Relaxed crystal structures

Nb5Ir7 (Pmm2), relaxed in r2SCAN:
{"group": "Pmm2", "cell": {"a": 2.826, "b": 13.703, "c": 4.829}, "sites": [["Nb", "1a", 0, 0, 0], ["Nb", "2g", 0, 0.166, 0.3789], ["Nb", "2g", 0, 0.3404, 0.7411], ["Ir", "1b", 0, 0.5, 0.0731], ["Ir", "1c", 0.5, 0, 0.5103], ["Ir", "1d", 0.5, 0.5, 0.5588], ["Ir", "2h", 0.5, 0.1701, 0.875], ["Ir", "2h", 0.5, 0.3365, 0.2263]]}

Nb2RuIr3 (Cmmm), relaxed in r2SCAN:
{"group": "Cmmm", "cell": {"a": 3.898, "b": 11.995, "c": 3.886}, "sites": [["Nb", "4i", 0, 0.3452, 0], ["Ru", "2a", 0, 0, 0], ["Ir", "2c", 0.5, 0, 0.5], ["Ir", "4j", 0, 0.1648, 0.5]]}

PrNb2Ir2 (I4/mmm), relaxed in r2SCAN:
{"group": "I4/mmm", "cell": {"a": 4.469, "c": 10.534}, "sites": [["Pr", "2a", 0, 0, 0], ["Nb", "4d", 0, 0.5, 0.25], ["Ir", "4e", 0, 0, 0.3727]]}

PrNb2Ir2 (I4/mmm), relaxed in PBEsol:
{"group": "I4/mmm", "cell": {"a": 4.435, "c": 10.449}, "sites": [["Pr", "2a", 0, 0, 0], ["Nb", "4d", 0, 0.5, 0.25], ["Ir", "4e", 0, 0, 0.3736]]}

TiNbIr2 (P4/mmm), relaxed in r2SCAN:
{"group": "P4/mmm", "cell": {"a": 2.921, "c": 7.204}, "sites": [["Ti", "1a", 0, 0, 0], ["Nb", "1b", 0, 0, 0.5], ["Ir", "2h", 0.5, 0.5, 0.2239]]}

Nb3Ir5 (Cmmm), relaxed in r2SCAN:
{"group": "Cmmm", "cell": {"a": 7.781, "b": 8.01, "c": 3.961}, "sites": [["Nb", "2a", 0, 0, 0], ["Nb", "4j", 0, 0.2676, 0.5], ["Ir", "2b", 0.5, 0, 0], ["Ir", "4e", 0.25, 0.25, 0], ["Ir", "4h", 0.2463, 0, 0.5]]}

Ir2NbAl (I4/mmm), relaxed in r2SCAN:
{"group": "I4/mmm", "cell": {"a": 4.053, "c": 7.312}, "sites": [["Al", "2a", 0, 0, 0], ["Nb", "2b", 0, 0, 0.5], ["Ir", "4d", 0, 0.5, 0.25]]}
